Relaxed structures from a DFT study of H at the Σ7 (0001) twist grain boundary in hcp Ru

They can include metastable forms and reference structures, such as a clean host or a free molecule. Learned potentials proposed many of the starting structures, and made any amorphous part.

A slab (HRu252), relaxed in r2SCAN with the first 42 atoms held:
253
Lattice="12.3917 0 0 -6.1959 10.7316 0 0 0 36.44" pbc="T T F"
Ru -0.404 1.616 17.037
Ru 4.999 2.562 17.022
Ru 7.678 3.186 17.038
Ru 5.791 5.193 17.037
Ru -1.197 6.139 17.022
Ru 1.482 6.764 17.038
Ru -0.404 8.771 17.037
Ru 4.999 9.717 17.022
Ru -4.714 10.341 17.038
Ru 4.094 0.047 17.108
Ru 6.776 0.592 17.065
Ru 9.41 1.075 17.054
Ru 2.312 2.092 17.068
Ru 10.29 3.625 17.108
Ru 0.58 4.17 17.065
Ru 3.214 4.652 17.054
Ru 8.508 5.67 17.068
Ru 4.094 7.202 17.108
Ru 6.776 7.747 17.065
Ru -2.982 8.229 17.054
Ru 2.312 9.247 17.068
Ru 2.089 3.521 19.33
Ru 8.285 7.098 19.33
Ru 2.089 10.676 19.33
Ru 5.636 0.456 19.384
Ru 2.968 0.955 19.371
Ru 0.403 1.478 19.4
Ru 10.098 1.994 19.373
Ru 7.394 2.418 19.402
Ru 4.719 3.048 19.416
Ru -0.56 4.034 19.384
Ru 9.164 4.532 19.371
Ru 6.599 5.055 19.4
Ru 3.901 5.571 19.373
Ru 1.198 5.995 19.402
Ru -1.477 6.625 19.416
Ru 5.636 7.611 19.384
Ru 2.968 8.11 19.371
Ru 0.403 8.633 19.4
Ru -2.294 9.148 19.373
Ru -4.998 9.573 19.402
Ru 4.719 10.202 19.416
Ru 8.225 0.06 6.501
Ru 10.879 0.571 6.504
Ru 1.144 1.085 6.503
Ru 3.799 1.595 6.502
Ru 6.457 2.104 6.504
Ru 9.109 2.615 6.502
Ru -0.624 3.126 6.502
Ru 2.029 3.638 6.501
Ru 4.684 4.148 6.504
Ru 7.34 4.662 6.503
Ru -2.396 5.172 6.502
Ru 0.261 5.681 6.504
Ru 2.913 6.192 6.502
Ru 5.572 6.703 6.502
Ru -4.167 7.215 6.501
Ru -1.512 7.725 6.504
Ru 1.144 8.239 6.503
Ru 3.8 8.75 6.502
Ru 6.457 9.258 6.504
Ru -3.283 9.769 6.502
Ru -0.624 10.28 6.502
Ru 4.096 0.061 8.549
Ru 6.75 0.573 8.547
Ru 9.407 1.085 8.546
Ru -0.33 1.595 8.545
Ru 2.326 2.105 8.547
Ru 4.981 2.617 8.545
Ru 7.637 3.128 8.545
Ru -2.1 3.639 8.549
Ru 0.554 4.15 8.547
Ru 3.211 4.662 8.546
Ru 5.866 5.172 8.545
Ru 8.522 5.682 8.547
Ru -1.215 6.194 8.545
Ru 1.441 6.705 8.545
Ru 4.096 7.216 8.549
Ru 6.75 7.727 8.547
Ru -2.985 8.239 8.546
Ru -0.33 8.749 8.545
Ru 2.326 9.26 8.547
Ru 4.981 9.771 8.545
Ru -4.755 10.282 8.545
Ru 8.226 0.061 10.673
Ru 10.881 0.574 10.687
Ru 1.145 1.083 10.684
Ru 3.799 1.594 10.679
Ru 6.455 2.105 10.685
Ru 9.112 2.616 10.68
Ru -0.626 3.129 10.679
Ru 2.03 3.639 10.673
Ru 4.685 4.151 10.687
Ru 7.341 4.66 10.684
Ru -2.397 5.171 10.679
Ru 0.259 5.682 10.685
Ru 2.916 6.194 10.68
Ru 5.57 6.706 10.679
Ru -4.166 7.216 10.673
Ru -1.511 7.728 10.687
Ru 1.145 8.238 10.684
Ru 3.799 8.748 10.679
Ru 6.455 9.259 10.685
Ru -3.28 9.771 10.68
Ru -0.626 10.283 10.679
Ru 4.097 0.061 12.846
Ru 6.753 0.573 12.835
Ru 9.404 1.085 12.837
Ru -0.337 1.596 12.832
Ru 2.327 2.106 12.836
Ru 4.985 2.613 12.83
Ru 7.638 3.136 12.832
Ru -2.099 3.638 12.846
Ru 0.557 4.151 12.835
Ru 3.208 4.662 12.837
Ru 5.859 5.173 12.832
Ru 8.523 5.683 12.836
Ru -1.211 6.19 12.83
Ru 1.442 6.714 12.832
Ru 4.097 7.215 12.846
Ru 6.753 7.728 12.835
Ru -2.988 8.239 12.837
Ru -0.337 8.751 12.832
Ru 2.327 9.26 12.836
Ru 4.985 9.767 12.83
Ru -4.753 10.291 12.832
Ru 8.224 0.058 14.925
Ru 2.029 3.635 14.925
Ru 8.224 7.212 14.926
Ru 10.87 0.561 14.966
Ru 1.134 1.103 14.961
Ru 3.793 1.587 14.961
Ru 6.476 2.105 14.961
Ru 9.116 2.617 14.969
Ru -0.622 3.14 14.962
Ru 4.675 4.138 14.966
Ru 7.33 4.68 14.961
Ru -2.403 5.164 14.961
Ru 0.28 5.682 14.962
Ru 2.92 6.194 14.969
Ru 5.574 6.717 14.962
Ru -1.521 7.715 14.966
Ru 1.134 8.257 14.961
Ru 3.793 8.741 14.961
Ru 6.476 9.26 14.962
Ru -3.276 9.771 14.969
Ru -0.622 10.295 14.962
Ru 1.521 0.43 21.477
Ru 11.256 0.978 21.477
Ru 8.602 1.467 21.477
Ru 5.919 1.978 21.472
Ru 3.269 2.49 21.478
Ru 0.626 3.008 21.47
Ru 10.357 3.515 21.514
Ru 7.717 4.007 21.477
Ru 5.06 4.555 21.476
Ru 2.407 5.044 21.477
Ru -0.276 5.556 21.472
Ru -2.926 6.067 21.477
Ru 6.823 6.585 21.469
Ru 4.161 7.092 21.513
Ru 1.521 7.584 21.477
Ru -1.136 8.132 21.477
Ru -3.789 8.621 21.477
Ru 5.919 9.132 21.472
Ru 3.269 9.645 21.478
Ru 0.627 10.163 21.47
Ru -2.035 10.669 21.513
Ru 5.638 0.444 23.601
Ru 2.983 0.959 23.602
Ru 0.335 1.468 23.609
Ru 10.068 1.982 23.607
Ru 7.408 2.484 23.606
Ru 4.752 3.007 23.607
Ru 2.097 3.514 23.592
Ru -0.558 4.019 23.605
Ru 9.181 4.535 23.602
Ru 6.532 5.043 23.606
Ru 3.87 5.558 23.603
Ru 1.21 6.061 23.606
Ru -1.444 6.584 23.608
Ru 8.294 7.091 23.592
Ru 5.639 7.598 23.601
Ru 2.984 8.113 23.602
Ru 0.337 8.621 23.606
Ru -2.326 9.135 23.603
Ru -4.985 9.639 23.606
Ru 4.752 10.163 23.608
Ru 2.099 10.67 23.592
Ru 1.506 0.448 25.76
Ru 11.241 0.957 25.762
Ru 8.587 1.467 25.765
Ru 5.933 1.979 25.752
Ru 3.275 2.489 25.757
Ru 0.622 3.003 25.766
Ru 10.356 3.513 25.774
Ru 7.701 4.024 25.753
Ru 5.045 4.535 25.753
Ru 2.391 5.046 25.758
Ru -0.264 5.555 25.757
Ru -2.919 6.068 25.758
Ru 6.817 6.579 25.758
Ru 4.162 7.09 25.766
Ru 1.506 7.601 25.754
Ru -1.15 8.111 25.753
Ru -3.805 8.622 25.759
Ru 5.934 9.133 25.75
Ru 3.273 9.646 25.758
Ru 0.622 10.158 25.758
Ru -2.035 10.667 25.765
Ru 5.637 0.445 27.889
Ru 2.982 0.958 27.889
Ru 0.326 1.468 27.9
Ru 10.061 1.978 27.898
Ru 7.405 2.491 27.891
Ru 4.749 3 27.893
Ru 2.103 3.515 27.882
Ru -0.558 4.023 27.898
Ru 9.171 4.539 27.884
Ru 6.523 5.043 27.893
Ru 3.864 5.555 27.892
Ru 1.212 6.067 27.891
Ru -1.446 6.578 27.892
Ru 8.293 7.086 27.889
Ru 5.639 7.601 27.892
Ru 2.982 8.114 27.89
Ru 0.326 8.623 27.89
Ru -2.33 9.131 27.888
Ru -4.986 9.642 27.891
Ru 4.751 10.147 27.886
Ru 2.096 10.665 27.888
Ru 1.518 0.436 29.935
Ru 8.571 1.465 29.936
Ru 5.927 1.979 29.934
Ru 3.277 2.485 29.937
Ru 7.699 4.018 29.936
Ru 5.046 4.537 29.936
Ru 2.388 5.053 29.937
Ru -0.265 5.57 29.934
Ru -2.916 6.07 29.937
Ru 6.813 6.579 29.937
Ru 4.16 7.088 29.938
Ru 1.508 7.601 29.935
Ru -1.152 8.113 29.933
Ru -3.806 8.622 29.936
Ru 5.934 9.132 29.935
Ru 3.271 9.646 29.937
Ru 0.619 10.155 29.935
Ru -2.036 10.667 29.936
Ru 11.237 0.949 29.955
Ru 0.63 3.004 29.957
Ru 10.348 3.52 29.959
H -0.855 2.489 31.026
